Relaxed crystal structures

LaAlSi3O9 (P-6c2), relaxed in r2SCAN:
{"group": "P-6c2", "cell": {"a": 6.357, "c": 9.714}, "sites": [["La", "2a", 0, 0, 0], ["Al", "2c", "1/3", "2/3", 0], ["Si", "6k", 0.4342, 0.036, 0.25], ["O", "6k", 0.4026, 0.2764, 0.25], ["O", "12l", 0.0993, 0.4049, 0.1089]]}

SrGeSi3O9 (P-6c2), relaxed in r2SCAN:
{"group": "P-6c2", "cell": {"a": 6.476, "c": 9.6}, "sites": [["Sr", "2a", 0, 0, 0], ["Ge", "2c", "1/3", "2/3", 0], ["Si", "6k", 0.4452, 0.038, 0.25], ["O", "6k", 0.4047, 0.2686, 0.25], ["O", "12l", 0.101, 0.4179, 0.1088]]}

CaGeSi3O9 (P-6c2), relaxed in r2SCAN:
{"group": "P-6c2", "cell": {"a": 6.366, "c": 9.642}, "sites": [["Ca", "2a", 0, 0, 0], ["Ge", "2c", "1/3", "2/3", 0], ["Si", "6k", 0.4375, 0.0375, 0.25], ["O", "6k", 0.4028, 0.2743, 0.25], ["O", "12l", 0.1004, 0.4085, 0.1081]]}

BaTiGe3O9 (P-6c2), relaxed in r2SCAN:
{"group": "P-6c2", "cell": {"a": 6.825, "c": 10.2}, "sites": [["Ba", "2a", 0, 0, 0], ["Ti", "2c", "1/3", "2/3", 0], ["Ge", "6k", 0.4448, 0.0329, 0.25], ["O", "6k", 0.3929, 0.2633, 0.25], ["O", "12l", 0.1088, 0.4199, 0.1078]]}

SrSi4O9 (P-6c2), relaxed in PBEsol:
{"group": "P-6c2", "cell": {"a": 6.388, "c": 9.45}, "sites": [["Sr", "2a", 0, 0, 0], ["Si", "2c", "1/3", "2/3", 0], ["Si", "6k", 0.4472, 0.0308, 0.25], ["O", "6k", 0.3966, 0.26, 0.25], ["O", "12l", 0.1098, 0.4287, 0.1056]]}

LaCoSi3O9 (P-6c2), relaxed in r2SCAN:
{"group": "P-6c2", "cell": {"a": 6.353, "c": 9.697}, "sites": [["La", "2a", 0, 0, 0], ["Co", "2c", "1/3", "2/3", 0], ["Si", "6k", 0.4382, 0.0352, 0.25], ["O", "6k", 0.3995, 0.2721, 0.25], ["O", "12l", 0.0952, 0.4041, 0.1076]]}
